Relaxed structures: P63/mmc Lu(0001) on Fm-3m TiN(100)

5 cells of Lu(0001) on 6 of TiN(100), with [1-100] along [011]; the film is strained by +2.6% and −1.3% in the plane and −0.3% along its normal. The learned potential PET-MAD placed the film on the substrate, for up to three pairs of terminations. DFT then relaxed up to 6 Å on each side of the interface, with the rest of the substrate held and the rest of the film rigid, and the same atoms of each slab alone.

The interface (Lu25N36Ti36), relaxed in r2SCAN+rVV10:
97
Lattice="-5.9858 0 0 -2.9929 -8.9787 0 0 0 38.4" pbc="T T F"
N -5.984 -5.986 7.327
N -2.991 -5.986 7.327
N -5.984 -2.993 7.327
N -2.991 -2.993 7.327
N -5.984 0 7.327
N -2.991 0 7.327
Ti -7.482 -7.485 7.51
Ti -4.489 -7.485 7.51
Ti -7.482 -4.492 7.51
Ti -4.489 -4.492 7.51
Ti -4.489 -1.499 7.51
Ti -1.496 -1.499 7.51
N -7.482 -7.484 9.491
N -4.49 -7.484 9.491
Ti -5.988 -5.988 9.511
Ti -2.995 -5.988 9.511
N -4.49 -4.491 9.491
N -1.497 -4.491 9.491
Ti -5.988 -2.995 9.511
Ti -2.995 -2.995 9.511
N -4.49 -1.498 9.491
N -1.497 -1.498 9.491
Ti -2.995 -0.002 9.511
Ti -0.002 -0.002 9.511
Ti -7.485 -7.482 11.591
Ti -4.492 -7.482 11.591
N -5.986 -5.987 11.621
N -2.993 -5.987 11.621
Ti -4.492 -4.49 11.591
Ti -1.499 -4.49 11.591
N -5.986 -2.994 11.621
N -2.993 -2.994 11.621
Ti -4.492 -1.497 11.591
Ti -1.499 -1.497 11.591
N -2.993 -0.001 11.621
N -0.001 -0.001 11.621
Ti -2.994 -8.978 13.731
N -7.483 -7.482 13.7
N -4.491 -7.482 13.698
Ti -5.987 -5.985 13.732
Ti -2.995 -5.988 13.733
N -4.49 -4.49 13.7
N -1.497 -4.49 13.698
Ti -5.985 -2.993 13.73
Ti -2.994 -2.997 13.731
N -4.489 -1.497 13.692
N -1.497 -1.497 13.691
Ti -2.995 0.001 13.731
N -5.982 -8.977 15.814
N -2.997 -8.977 15.814
Ti -7.484 -7.486 15.831
Ti -4.486 -7.48 15.823
N -5.985 -5.987 15.826
N -2.992 -5.986 15.826
Ti -7.481 -4.492 15.822
Ti -4.49 -4.486 15.83
N -5.99 -2.996 15.814
N -2.989 -2.994 15.812
Ti -4.488 -1.497 15.793
Ti -1.495 -1.497 15.801
Ti -5.983 -5.987 17.832
Ti -2.99 -5.984 17.832
Ti -5.994 -2.973 17.809
Ti -2.978 -2.981 17.806
Ti -2.979 -0.012 17.808
Ti -0.007 -0.021 17.811
N -4.487 -7.451 18.018
N -7.478 -4.52 18.017
N -1.497 -1.496 18.023
N -7.48 -7.526 18.055
N -4.488 -4.446 18.055
N -4.482 -1.498 18.064
Lu -7.492 -8.316 20.304
Lu -4.494 -7.117 20.312
Lu -7.487 -4.847 20.313
Lu -4.498 -3.639 20.3
Lu -1.568 -1.495 20.305
Lu -5.6 -8.695 23.134
Lu -2.622 -6.841 23.124
Lu -5.615 -5.136 23.119
Lu -2.604 -3.284 23.134
Lu -5.583 -1.499 23.073
Lu -7.646 -8.674 25.831
Lu -4.654 -6.878 25.831
Lu -7.646 -5.083 25.831
Lu -4.654 -3.287 25.831
Lu -1.661 -1.491 25.831
Lu -5.587 -8.678 28.535
Lu -2.594 -6.883 28.535
Lu -5.587 -5.087 28.535
Lu -2.594 -3.291 28.535
Lu -5.587 -1.495 28.535
Lu -7.652 -8.685 31.148
Lu -4.659 -6.889 31.148
Lu -7.652 -5.093 31.148
Lu -4.659 -3.298 31.148
Lu -1.666 -1.502 31.148

The strained slab of P63/mmc Lu(0001) alone (Lu25), relaxed in r2SCAN+rVV10:
25
Lattice="-5.9858 0 0 -2.9929 -8.9787 0 0 0 24" pbc="T T F"
Lu -7.535 -8.653 6.58
Lu -4.542 -6.857 6.579
Lu -7.534 -5.062 6.576
Lu -4.542 -3.265 6.585
Lu -1.548 -1.47 6.574
Lu -5.484 -8.663 9.266
Lu -2.491 -6.867 9.267
Lu -5.484 -5.072 9.268
Lu -2.491 -3.275 9.266
Lu -5.484 -1.479 9.268
Lu -7.54 -8.661 12.004
Lu -4.547 -6.865 12.004
Lu -7.54 -5.069 12.004
Lu -4.547 -3.273 12.004
Lu -1.554 -1.478 12.004
Lu -5.48 -8.665 14.708
Lu -2.487 -6.869 14.708
Lu -5.48 -5.073 14.708
Lu -2.487 -3.277 14.708
Lu -5.48 -1.482 14.708
Lu -7.545 -8.671 17.321
Lu -4.552 -6.876 17.321
Lu -7.545 -5.08 17.321
Lu -4.552 -3.284 17.321
Lu -1.559 -1.488 17.321
